Relaxed surfaces of FeSbSn2O8 (Immm)

Miller indices refer to the conventional cell with roughly a = 6.6 Å, b = 6.7 Å, c = 6.3 Å. A slab's termination, or an adsorbate's site, needn't be the most stable one. Unless it was free, the lattice is the bulk crystal's, which may come from another functional.

A (010) slab (8 Fe, 64 O, 8 Sb and 16 Sn atoms), relaxed in r2SCAN+U:
96
Lattice="9.1441 0 0 -0.4471 9.1331 0 0 0 26.8169" pbc="T T F"
O 1.131 1.187 7.059
O 3.217 3.379 7.059
O 5.48 5.754 7.059
O 7.566 7.946 7.059
Fe 0 0 8.034
Fe 4.348 4.567 8.033
O 7.671 1.403 8.212
Sb 2.174 2.283 8.24
O 5.822 3.164 8.212
O 2.875 5.97 8.212
Sb 6.523 6.85 8.24
O 1.026 7.73 8.212
O 3.674 0.856 8.288
O 0.675 3.711 8.288
O 8.022 5.422 8.288
O 5.023 8.277 8.288
Sn 5.686 1.17 8.559
Sn 7.806 3.397 8.559
Sn 0.891 5.737 8.559
Sn 3.01 7.963 8.559
O 1.133 1.189 9.599
O 3.216 3.378 9.599
O 5.481 5.756 9.599
O 7.564 7.944 9.599
O 5.705 1.19 10.551
O 7.788 3.377 10.551
O 0.909 5.756 10.551
O 2.992 7.944 10.551
Sn 1.118 1.174 11.621
Sn 3.23 3.392 11.621
Sn 5.467 5.741 11.621
Sn 7.579 7.959 11.621
O 8.197 0.902 11.739
O 3.153 1.351 11.731
O 1.195 3.216 11.731
O 5.296 3.665 11.739
O 3.401 5.469 11.739
O 7.502 5.917 11.731
O 5.544 7.782 11.731
O 0.5 8.231 11.739
Fe 4.572 0 11.88
Sb 6.746 2.283 11.856
Fe -0.224 4.567 11.88
Sb 1.951 6.85 11.856
O 5.69 1.174 13.089
O 7.803 3.393 13.089
O 0.894 5.74 13.089
O 3.007 7.959 13.089
O 1.118 1.174 13.728
O 3.231 3.393 13.728
O 5.466 5.74 13.728
O 7.579 7.959 13.728
Fe 0 0 14.937
Fe 4.348 4.567 14.937
Sb 2.174 2.283 14.961
Sb 6.523 6.85 14.961
O 3.625 0.902 15.078
O 7.725 1.351 15.086
O 5.767 3.216 15.086
O 0.723 3.665 15.078
O 7.973 5.469 15.078
O 2.93 5.917 15.086
O 0.972 7.782 15.086
O 5.072 8.231 15.078
Sn 5.69 1.174 15.196
Sn 7.802 3.392 15.196
Sn 0.895 5.741 15.196
Sn 3.007 7.959 15.196
O 1.133 1.19 16.266
O 3.216 3.377 16.266
O 5.481 5.756 16.266
O 7.564 7.944 16.266
O 5.705 1.189 17.218
O 7.788 3.378 17.218
O 0.909 5.755 17.218
O 2.992 7.944 17.218
Sn 1.114 1.17 18.258
Sn 3.234 3.397 18.258
Sn 5.463 5.737 18.258
Sn 7.582 7.963 18.258
O 8.246 0.856 18.529
O 5.247 3.711 18.529
O 3.45 5.422 18.529
O 0.451 8.277 18.529
O 3.099 1.403 18.605
Sb 6.746 2.283 18.576
O 1.25 3.164 18.605
O 7.447 5.97 18.605
Sb 1.951 6.85 18.576
O 5.598 7.73 18.605
Fe 4.572 0 18.784
Fe -0.224 4.567 18.783
O 5.704 1.188 19.758
O 7.789 3.379 19.758
O 0.908 5.754 19.758
O 2.993 7.945 19.758

A (100) slab (8 Fe, 64 O, 8 Sb and 16 Sn atoms), relaxed in r2SCAN+U:
96
Lattice="6.6695 0 0 0 12.6115 0 0 0 26.8888" pbc="T T F"
O 0 -0.001 7.017
O 0 6.305 7.017
O 0 3.152 7.113
O 0 9.458 7.113
Sn 0 1.542 8.24
Sn 0 4.763 8.239
Sn 0 7.848 8.24
Sn 0 11.068 8.24
O 2.122 1.527 8.374
O 4.547 1.527 8.374
O 2.122 4.777 8.375
O 4.547 4.777 8.375
O 2.122 7.833 8.374
O 4.547 7.833 8.374
O 2.122 11.083 8.375
O 4.547 11.083 8.375
Sb 3.335 -0.001 8.642
Fe 3.335 3.153 8.649
Sb 3.335 6.305 8.642
Fe 3.335 9.458 8.649
O 0 0 9.699
O 0 3.152 9.718
O 0 6.305 9.699
O 0 9.458 9.718
O 3.335 3.153 10.521
O 3.335 9.459 10.521
O 3.335 0 10.579
O 3.335 6.306 10.579
Fe 0 6.304 11.627
Fe 0 12.61 11.627
Sb 0 3.152 11.673
Sb 0 9.458 11.673
O 1.279 1.621 11.762
O 5.391 1.621 11.762
O 1.279 4.685 11.762
O 5.391 4.685 11.762
O 1.279 7.926 11.762
O 5.391 7.926 11.762
O 1.279 10.99 11.762
O 5.391 10.99 11.762
Sn 3.335 1.621 11.916
Sn 3.335 4.685 11.916
Sn 3.335 7.926 11.916
Sn 3.335 10.991 11.916
O 3.335 0 13.173
O 3.335 3.152 13.214
O 3.335 6.306 13.174
O 3.335 9.458 13.214
O 0 0 13.675
O 0 3.153 13.715
O 0 6.306 13.675
O 0 9.459 13.715
Sn 0 1.532 14.973
Sn 0 4.773 14.972
Sn 0 7.838 14.973
Sn 0 11.079 14.972
O 2.056 1.532 15.127
O 4.614 1.532 15.127
O 2.056 4.774 15.127
O 4.613 4.774 15.127
O 2.056 7.838 15.127
O 4.614 7.838 15.127
O 2.056 11.08 15.127
O 4.613 11.08 15.127
Sb 3.335 0.001 15.216
Sb 3.335 6.306 15.216
Fe 3.335 3.155 15.261
Fe 3.335 9.46 15.261
O 0 3.153 16.31
O 0 9.459 16.31
O 0 -0.001 16.367
O 0 6.305 16.367
O 3.335 0 17.171
O 3.335 3.153 17.19
O 3.335 6.306 17.171
O 3.335 9.459 17.19
Fe 0 0 18.239
Sb 0 3.154 18.247
Fe 0 6.306 18.239
Sb 0 9.459 18.247
O 1.213 1.625 18.515
O 5.457 1.625 18.515
O 1.213 4.682 18.514
O 5.457 4.682 18.514
O 1.213 7.931 18.515
O 5.457 7.931 18.515
O 1.213 10.987 18.514
O 5.457 10.987 18.514
Sn 3.335 1.611 18.649
Sn 3.335 4.696 18.649
Sn 3.335 7.917 18.649
Sn 3.335 11.002 18.649
O 3.335 0.001 19.776
O 3.335 6.306 19.776
O 3.335 3.153 19.872
O 3.335 9.459 19.872

A (110) slab (6 Fe, 48 O, 6 Sb and 12 Sn atoms), relaxed in r2SCAN+U with the first 30 atoms held:
72
Lattice="5.659 0 0 -1.3675 10.4728 0 0 0 27.8695" pbc="T T F"
O 0.936 4.424 11.331
O 3.081 9.661 11.331
O -0.216 1.814 11.839
O 3.743 4.349 11.839
O 1.93 7.051 11.839
O 0.229 9.585 11.839
Sb 3.847 2.581 12.731
Fe 2.09 5.199 12.731
Sb 0.333 7.817 12.731
Fe 4.236 10.435 12.731
O 3.951 0.813 13.624
O 2.25 3.347 13.624
O 0.437 6.049 13.624
O 4.396 8.584 13.624
O 1.099 0.737 14.132
O 3.244 5.974 14.132
O 5.025 3.371 14.16
O 1.511 8.608 14.16
Sn 1.027 2.535 15.081
Sn 4.881 5.226 15.081
Sn 3.173 7.772 15.081
Sn 1.368 10.462 15.081
O 2.664 1.788 16.03
O 0.884 4.39 16.002
O -0.849 7.024 16.03
O 3.03 9.626 16.002
O -0.188 1.712 16.538
O 3.659 4.414 16.538
O 1.958 6.948 16.538
O 0.145 9.65 16.538
O 5.333 1.614 7.049
O 1.82 6.851 7.049
O 3.517 4.323 7.05
O 0.004 9.559 7.05
Fe 3.998 2.682 7.957
Fe 0.485 7.919 7.957
Sb 0.004 0.003 8.055
Sb 2.15 5.239 8.055
O 3.929 0.662 8.844
O 2.102 3.384 8.844
O 0.415 5.899 8.844
O 4.248 8.621 8.844
O 1.112 0.747 9.501
O 4.976 3.34 9.46
O 3.258 5.983 9.501
O 1.463 8.576 9.46
Sn 1.006 2.628 10.383
Sn 4.959 5.172 10.383
Sn 3.152 7.864 10.383
Sn 1.445 10.408 10.383
O 2.67 1.792 11.302
O -0.843 7.028 11.302
Fe 3.821 2.564 17.438
Sb 2.06 5.179 17.423
Fe 0.308 7.8 17.438
Sb 4.205 10.415 17.423
O 3.946 0.685 18.292
O 2.13 3.392 18.292
O 0.433 5.922 18.292
O 4.276 8.628 18.292
O 1.001 0.672 18.898
O 3.147 5.909 18.898
O 4.87 3.268 18.963
O 1.356 8.504 18.963
Sn 1.015 2.614 19.801
Sn 4.95 5.185 19.801
Sn 3.161 7.851 19.801
Sn 1.436 10.421 19.801
O 2.375 1.594 20.825
O 4.521 6.83 20.825
O 0.678 4.252 20.878
O 2.823 9.488 20.878

A (130) slab (10 Fe, 80 O, 10 Sb and 20 Sn atoms), relaxed in r2SCAN+U with the first 48 atoms held:
120
Lattice="10.942 0 0 3.634 12.0766 0 0 0 25.3903" pbc="T T F"
O 6.715 1.272 11.089
O 7.587 4.302 11.076
O 8.532 7.31 11.089
O 9.404 10.34 11.076
O 0.782 1.358 11.355
O 1.72 4.474 11.355
O 2.599 7.397 11.355
O 3.537 10.512 11.355
Sn 8.36 2.469 11.502
Sn 9.243 5.405 11.502
Sn 10.177 8.507 11.502
Sn 11.06 11.443 11.502
O 4.062 0.477 11.649
O 4.941 3.399 11.649
O 5.879 6.515 11.649
O 6.758 9.438 11.649
O 9.071 0.563 11.915
O 10.016 3.571 11.928
O 10.888 6.601 11.915
O 11.833 9.609 11.928
Sb 10.899 0.013 12.556
Fe 11.807 3.032 12.556
Sb 12.716 6.051 12.556
Fe 13.624 9.07 12.556
O 2.656 2.493 13.184
O 3.601 5.501 13.196
O 4.473 8.532 13.184
O 5.418 11.54 13.196
O 7.731 2.665 13.463
O 8.611 5.588 13.463
O 9.548 8.703 13.463
O 10.428 11.626 13.463
Sn 3.429 0.66 13.609
Sn 4.313 3.596 13.609
Sn 5.246 6.698 13.609
Sn 6.13 9.634 13.609
O 10.953 1.59 13.756
O 11.89 4.706 13.756
O 12.769 7.629 13.756
O 13.707 10.744 13.756
O 5.085 1.762 14.035
O 5.958 4.792 14.022
O 6.902 7.801 14.035
O 7.775 10.831 14.022
Fe 6.877 1.223 14.663
Sb 7.785 4.242 14.663
Fe 8.694 7.262 14.663
Sb 9.602 10.281 14.663
O 9.388 2.167 7.117
O 10.268 5.084 7.117
O 11.205 8.206 7.117
O 12.085 11.122 7.117
Fe 8.966 0.593 8.146
Fe 10.783 6.631 8.146
Sb 9.826 3.626 8.306
Sb 11.643 9.664 8.306
O 10.794 0.044 8.691
O 11.713 3.058 8.727
O 12.611 6.082 8.691
O 13.53 9.096 8.727
O 4.797 0.268 9.237
O 5.672 3.165 9.237
O 6.614 6.306 9.237
O 7.489 9.203 9.237
Sn 1.394 1.186 9.462
Sn 2.319 4.277 9.461
O 3.983 5.382 9.541
Sn 3.211 7.224 9.462
Sn 4.136 10.315 9.461
O 5.8 11.421 9.541
O 9.053 2.265 9.563
O 3.004 2.388 9.634
O 9.933 5.188 9.562
O 10.87 8.303 9.563
O 4.821 8.426 9.634
O 11.75 11.227 9.562
Fe 5.895 4.81 10.235
Fe 7.712 10.848 10.235
Sb 4.928 1.809 10.399
Sb 6.745 7.847 10.399
O 8.673 0.682 15.434
O 9.615 3.693 15.375
O 10.49 6.72 15.434
O 11.432 9.731 15.375
O 2.754 0.879 15.531
O 3.626 3.787 15.531
O 4.571 6.917 15.531
O 5.443 9.825 15.531
Sn 10.387 1.776 15.679
Sn 11.319 4.863 15.68
Sn 12.204 7.814 15.679
Sn 13.136 10.902 15.68
O 7.021 2.881 15.866
O 7.898 5.801 15.864
O 8.838 8.919 15.866
O 9.715 11.839 15.864
O 0.915 3.016 16.282
O 2.732 9.055 16.282
O 1.835 6.034 16.392
O 3.652 12.072 16.392
Sb 2.916 2.415 16.857
Sb 4.733 8.453 16.857
Fe 3.773 5.45 17.075
Fe 5.59 11.488 17.075
O 4.75 1.864 17.442
O 6.567 7.902 17.442
O 5.622 4.893 17.623
O 7.439 10.931 17.623
Sn 6.471 3.018 17.84
Sn 7.364 5.988 17.838
Sn 8.288 9.057 17.84
Sn 9.181 12.026 17.838
O 2.058 1.095 17.965
O 2.927 3.99 17.964
O 3.875 7.133 17.965
O 4.744 10.028 17.964
O 7.986 4.182 18.438
O 9.803 10.221 18.438
O 6.963 1.197 18.494
O 8.78 7.235 18.494
